Relaxed structures from a DFT study of a single Cu adatom on Cu(111) with Ir in a quarter of its top layer

They can include metastable forms and reference structures, such as a clean host or a free molecule. Learned potentials proposed many of the starting structures, and made any amorphous part.

A clean slab (Cu60Ir4), relaxed in r2SCAN+rVV10 with the first 32 atoms held:
64
Lattice="10.0709 0 0 5.0354 8.7217 0 0 0 21.7" pbc="T T F"
Cu 1.259 0.727 2
Cu 3.777 0.727 2
Cu 6.294 0.727 2
Cu 8.812 0.727 2
Cu 2.518 2.907 2
Cu 5.035 2.907 2
Cu 7.553 2.907 2
Cu 10.071 2.907 2
Cu 3.777 5.088 2
Cu 6.294 5.088 2
Cu 8.812 5.088 2
Cu 11.33 5.088 2
Cu 5.035 7.268 2
Cu 7.553 7.268 2
Cu 10.071 7.268 2
Cu 12.589 7.268 2
Cu 2.518 1.454 4.056
Cu 5.035 1.454 4.056
Cu 7.553 1.454 4.056
Cu 10.071 1.454 4.056
Cu 3.777 3.634 4.056
Cu 6.294 3.634 4.056
Cu 8.812 3.634 4.056
Cu 11.33 3.634 4.056
Cu 5.035 5.814 4.056
Cu 7.553 5.814 4.056
Cu 10.071 5.814 4.056
Cu 12.589 5.814 4.056
Cu 6.294 7.995 4.056
Cu 8.812 7.995 4.056
Cu 11.33 7.995 4.056
Cu 13.848 7.995 4.056
Cu 3.777 2.18 6.136
Cu 6.294 2.195 6.09
Cu 8.812 2.18 6.136
Cu 11.33 2.195 6.09
Cu 5.048 4.354 6.09
Cu 7.54 4.354 6.09
Cu 10.084 4.354 6.09
Cu 12.576 4.354 6.09
Cu 6.294 6.541 6.136
Cu 11.33 6.541 6.136
Cu 8.812 6.556 6.09
Cu 13.848 6.556 6.09
Cu 7.566 8.714 6.09
Cu 10.058 8.714 6.09
Cu 12.601 8.714 6.09
Cu 15.094 8.714 6.09
Ir 1.259 0.727 8.118
Ir 6.294 0.727 8.118
Ir 3.777 5.088 8.118
Ir 8.812 5.088 8.118
Cu 3.777 0.718 8.233
Cu 8.812 0.718 8.233
Cu 2.51 2.912 8.233
Cu 5.043 2.912 8.233
Cu 7.545 2.912 8.233
Cu 10.079 2.912 8.233
Cu 6.294 5.078 8.233
Cu 11.33 5.078 8.233
Cu 5.028 7.273 8.233
Cu 7.561 7.273 8.233
Cu 10.063 7.273 8.233
Cu 12.597 7.273 8.233

A clean slab (Cu60Ir4), relaxed in PBEsol with the first 32 atoms held:
64
Lattice="10.08 0 0 5.04 8.7295 0 0 0 21.7195" pbc="T T F"
Cu 1.26 0.727 2.002
Cu 3.78 0.727 2.002
Cu 6.3 0.727 2.002
Cu 8.82 0.727 2.002
Cu 2.52 2.91 2.002
Cu 5.04 2.91 2.002
Cu 7.56 2.91 2.002
Cu 10.08 2.91 2.002
Cu 3.78 5.092 2.002
Cu 6.3 5.092 2.002
Cu 8.82 5.092 2.002
Cu 11.34 5.092 2.002
Cu 5.04 7.275 2.002
Cu 7.56 7.275 2.002
Cu 10.08 7.275 2.002
Cu 12.6 7.275 2.002
Cu 2.52 1.455 4.059
Cu 5.04 1.455 4.059
Cu 7.56 1.455 4.059
Cu 10.08 1.455 4.059
Cu 3.78 3.637 4.059
Cu 6.3 3.637 4.059
Cu 8.82 3.637 4.059
Cu 11.34 3.637 4.059
Cu 5.04 5.82 4.059
Cu 7.56 5.82 4.059
Cu 10.08 5.82 4.059
Cu 12.6 5.82 4.059
Cu 6.3 8.002 4.059
Cu 8.82 8.002 4.059
Cu 11.34 8.002 4.059
Cu 13.86 8.002 4.059
Cu 3.78 2.182 6.138
Cu 6.3 2.196 6.096
Cu 8.82 2.182 6.138
Cu 11.34 2.196 6.096
Cu 5.052 4.358 6.096
Cu 7.548 4.358 6.096
Cu 10.092 4.358 6.096
Cu 12.588 4.358 6.096
Cu 6.3 6.547 6.138
Cu 11.34 6.547 6.138
Cu 8.82 6.561 6.096
Cu 13.86 6.561 6.096
Cu 7.572 8.723 6.096
Cu 10.068 8.723 6.096
Cu 12.612 8.723 6.096
Cu 15.108 8.723 6.096
Ir 1.26 0.727 8.123
Ir 6.3 0.727 8.123
Ir 3.78 5.092 8.123
Ir 8.82 5.092 8.123
Cu 3.78 0.719 8.234
Cu 8.82 0.719 8.234
Cu 2.512 2.914 8.234
Cu 5.048 2.914 8.234
Cu 7.552 2.914 8.234
Cu 10.088 2.914 8.234
Cu 6.3 5.083 8.234
Cu 11.34 5.083 8.234
Cu 5.032 7.279 8.234
Cu 7.568 7.279 8.234
Cu 10.072 7.279 8.234
Cu 12.608 7.279 8.234

A clean slab (Cu60Ir4), relaxed in RPBE with the first 32 atoms held:
64
Lattice="10.3891 0 0 5.1946 8.9972 0 0 0 22.3857" pbc="T T F"
Cu 1.299 0.75 2.063
Cu 3.896 0.75 2.063
Cu 6.493 0.75 2.063
Cu 9.091 0.75 2.063
Cu 2.597 2.999 2.063
Cu 5.194 2.999 2.063
Cu 7.792 2.999 2.063
Cu 10.389 2.999 2.063
Cu 3.896 5.248 2.063
Cu 6.493 5.248 2.063
Cu 9.091 5.248 2.063
Cu 11.688 5.248 2.063
Cu 5.195 7.498 2.063
Cu 7.792 7.498 2.063
Cu 10.389 7.498 2.063
Cu 12.986 7.498 2.063
Cu 2.597 1.5 4.184
Cu 5.195 1.5 4.184
Cu 7.792 1.5 4.184
Cu 10.389 1.5 4.184
Cu 3.896 3.749 4.184
Cu 6.493 3.749 4.184
Cu 9.091 3.749 4.184
Cu 11.688 3.749 4.184
Cu 5.195 5.998 4.184
Cu 7.792 5.998 4.184
Cu 10.389 5.998 4.184
Cu 12.986 5.998 4.184
Cu 6.493 8.248 4.184
Cu 9.091 8.248 4.184
Cu 11.688 8.248 4.184
Cu 14.285 8.248 4.184
Cu 3.896 2.249 6.321
Cu 9.091 2.249 6.321
Cu 6.493 2.262 6.281
Cu 11.688 2.262 6.281
Cu 5.206 4.492 6.281
Cu 7.781 4.492 6.281
Cu 10.4 4.492 6.281
Cu 12.975 4.492 6.281
Cu 6.493 6.748 6.321
Cu 11.688 6.748 6.321
Cu 9.091 6.761 6.281
Cu 14.285 6.761 6.281
Cu 7.803 8.991 6.281
Cu 10.378 8.991 6.281
Cu 12.997 8.991 6.281
Cu 15.573 8.991 6.281
Ir 1.299 0.75 8.34
Ir 6.493 0.75 8.34
Ir 3.896 5.248 8.34
Ir 9.091 5.248 8.34
Cu 3.896 0.741 8.481
Cu 9.091 0.741 8.481
Cu 2.59 3.003 8.481
Cu 5.202 3.003 8.481
Cu 7.784 3.003 8.481
Cu 10.397 3.003 8.481
Cu 6.493 5.24 8.481
Cu 11.688 5.24 8.481
Cu 5.187 7.502 8.481
Cu 7.799 7.502 8.481
Cu 10.382 7.502 8.481
Cu 12.994 7.502 8.481
